Relaxed structures from a DFT study of Ge on C's site next to O on C's site in C (Fd-3m)

They can include metastable forms, forms that only their symmetry keeps from distorting, and reference structures, such as a clean host or a free molecule. Many lattices were held, and may come from another functional. Learned potentials proposed many of the starting structures, and made any amorphous part.

A supercell with the defect (214 C, 1 Ge and 1 O atoms), relaxed in r2SCAN:
216
Lattice="0 0 10.6793 0 -10.6793 0 10.6793 0 0" pbc="T T T"
C 4.006 -10.232 0.443
C 7.582 -10.234 0.422
C 2.245 -8.43 0.443
C 5.78 -8.447 0.445
C 4.007 -6.669 0.446
C 2.229 -4.886 0.444
C 5.767 -4.903 0.448
C 0.436 -3.116 0.436
C 4 -3.112 0.442
C 2.216 -1.327 0.431
C 5.784 -1.338 0.443
C 0.49 -10.134 0.489
C 9.341 -8.36 0.504
C 7.555 -6.653 0.458
C 0.456 -6.645 0.455
C 9.34 -4.894 0.452
C 7.521 -3.167 0.454
C 9.185 -1.468 0.553
C 3.119 -9.338 1.335
C 6.68 -9.334 1.327
C 4.893 -7.562 1.339
C 1.34 -7.55 1.34
C 3.115 -5.78 1.336
C 6.663 -5.78 1.344
C 10.235 -5.77 1.346
C 1.332 -3.997 1.332
C 4.884 -4.004 1.336
C 8.44 -4.021 1.347
C 3.107 -2.218 1.328
C 6.656 -2.235 1.341
C 1.332 -0.422 1.332
C 4.894 -0.444 1.332
C 10.237 -9.302 1.359
C 8.45 -7.517 1.373
C 10.208 -2.25 1.352
C 8.412 -0.461 1.368
C 2.23 -10.231 2.23
C 5.785 -10.234 2.223
C 9.34 -10.232 2.229
C 4.007 -8.452 2.227
C 0.443 -8.43 2.244
C 7.565 -8.446 2.233
C 2.228 -6.668 2.227
C 5.781 -6.675 2.23
C 9.343 -6.651 2.248
C 0.445 -4.886 2.228
C 4 -4.892 2.225
C 7.556 -4.9 2.236
C 2.22 -3.107 2.219
C 5.772 -3.117 2.228
C 9.337 -3.135 2.244
C 0.431 -1.327 2.215
C 4.001 -1.332 2.222
C 7.529 -1.333 2.249
C 1.336 -9.338 3.119
C 4.897 -9.342 3.116
C 8.452 -9.344 3.12
C 3.116 -7.562 3.116
C 6.671 -7.566 3.122
C 10.236 -7.551 3.129
C 1.336 -5.78 3.114
C 4.891 -5.784 3.116
C 8.451 -5.781 3.128
C 3.111 -4.001 3.111
C 6.667 -4.005 3.118
C 10.229 -4.009 3.123
C 1.328 -2.218 3.106
C 4.886 -2.225 3.114
C 8.444 -2.227 3.122
C 3.116 -0.44 3.116
C 6.658 -0.447 3.128
C 10.229 -0.442 3.114
C 0.444 -10.232 4.005
C 4.008 -10.235 4.007
C 7.561 -10.236 4.012
C 2.228 -8.452 4.006
C 5.787 -8.457 4.011
C 9.344 -8.454 4.011
C 0.446 -6.669 4.007
C 4.006 -6.675 4.005
C 7.563 -6.679 4.011
C 2.225 -4.892 4
C 5.781 -4.897 4.005
C 9.341 -4.898 4.005
C 0.443 -3.112 4
C 4.001 -3.115 4
C 7.557 -3.118 4.005
C 2.222 -1.332 4
C 5.775 -1.335 4.009
C 9.34 -1.335 4.005
C 3.116 -9.342 4.897
C 6.679 -9.349 4.905
C 10.234 -9.346 4.899
C 1.339 -7.562 4.893
C 4.896 -7.567 4.896
C 8.455 -7.569 4.901
C 3.116 -5.784 4.891
C 6.672 -5.79 4.895
C 10.235 -5.783 4.885
C 1.336 -4.004 4.884
C 4.892 -4.006 4.892
C 8.451 -4.015 4.884
C 3.114 -2.225 4.886
C 6.669 -2.227 4.894
C 10.23 -2.228 4.889
C 1.332 -0.444 4.894
C 4.898 -0.447 4.898
C 8.452 -0.448 4.899
C 2.223 -10.234 5.785
C 5.794 -10.242 5.794
C 9.346 -10.24 5.793
C 4.011 -8.457 5.786
C 7.571 -8.465 5.8
C 0.446 -8.447 5.78
C 2.231 -6.675 5.781
C 5.786 -6.681 5.785
C 9.346 -6.662 5.771
C 0.448 -4.903 5.766
C 4.006 -4.897 5.781
C 7.56 -4.9 5.778
C 2.229 -3.117 5.771
C 5.782 -3.119 5.781
C 9.34 -3.14 5.76
C 0.443 -1.338 5.783
C 4.01 -1.335 5.775
C 7.566 -1.348 5.783
C 10.241 -7.529 6.65
C 10.238 -4.03 6.645
C 8.454 -2.27 6.641
C 8.474 -9.356 6.7
C 1.328 -9.334 6.68
C 4.905 -9.349 6.678
C 3.122 -7.566 6.671
C 6.679 -7.57 6.679
C 1.344 -5.779 6.663
C 4.895 -5.79 6.672
C 8.452 -5.782 6.666
C 3.118 -4.005 6.667
C 6.668 -4.016 6.668
C 1.341 -2.235 6.655
C 4.894 -2.227 6.669
C 6.689 -0.454 6.689
C 10.217 -0.46 6.683
C 3.129 -0.446 6.658
C 9.356 -8.387 7.531
C 0.454 -3.166 7.521
C 9.33 -1.418 7.531
C 2.25 -1.333 7.529
C 7.616 -10.28 7.616
C 0.423 -10.233 7.581
C 4.012 -10.236 7.561
C 5.8 -8.464 7.57
C 2.234 -8.446 7.565
C 0.458 -6.652 7.554
C 4.012 -6.679 7.562
C 7.56 -6.662 7.559
C 2.237 -4.899 7.555
C 5.778 -4.9 7.56
C 9.344 -4.9 7.553
C 4.006 -3.118 7.557
C 7.554 -3.139 7.554
C 5.784 -1.348 7.565
C 10.292 -9.141 8.419
C 1.374 -7.516 8.45
C 10.24 -5.773 8.448
C 1.347 -4.021 8.44
C 8.447 -4.02 8.447
C 10.26 -2.309 8.383
C 3.122 -2.227 8.444
C 8.438 -0.658 8.439
C 1.368 -0.461 8.412
C 6.699 -9.356 8.474
C 3.12 -9.344 8.451
C 4.901 -7.569 8.455
C 8.451 -7.524 8.451
C 3.128 -5.781 8.451
C 6.666 -5.782 8.452
C 4.884 -4.015 8.451
C 6.641 -2.271 8.454
C 4.899 -0.448 8.452
C 0.554 -1.468 9.184
C 2.229 -10.232 9.339
C 5.794 -10.24 9.346
C 4.012 -8.454 9.344
C 0.505 -8.36 9.341
C 2.249 -6.651 9.342
C 5.772 -6.663 9.346
C 9.347 -6.646 9.347
C 0.452 -4.894 9.34
C 4.006 -4.898 9.341
C 7.553 -4.9 9.344
C 2.244 -3.135 9.336
C 5.761 -3.14 9.34
C 9.341 -3.147 9.34
C 7.531 -1.418 9.33
C 4.006 -1.335 9.34
O 9.397 -9.632 9.396
C 7.531 -8.388 9.355
Ge 10.037 -0.461 10.037
C 1.359 -9.302 10.237
C 4.899 -9.346 10.234
C 3.129 -7.551 10.235
C 6.65 -7.53 10.241
C 10.249 -7.507 10.249
C 1.346 -5.77 10.235
C 4.885 -5.783 10.235
C 8.448 -5.773 10.239
C 3.123 -4.009 10.229
C 6.645 -4.031 10.238
C 10.232 -4.014 10.232
C 1.352 -2.25 10.208
C 4.889 -2.228 10.23
C 6.683 -0.46 10.217
C 3.114 -0.441 10.229
C 8.42 -9.142 10.291
C 8.383 -2.31 10.26
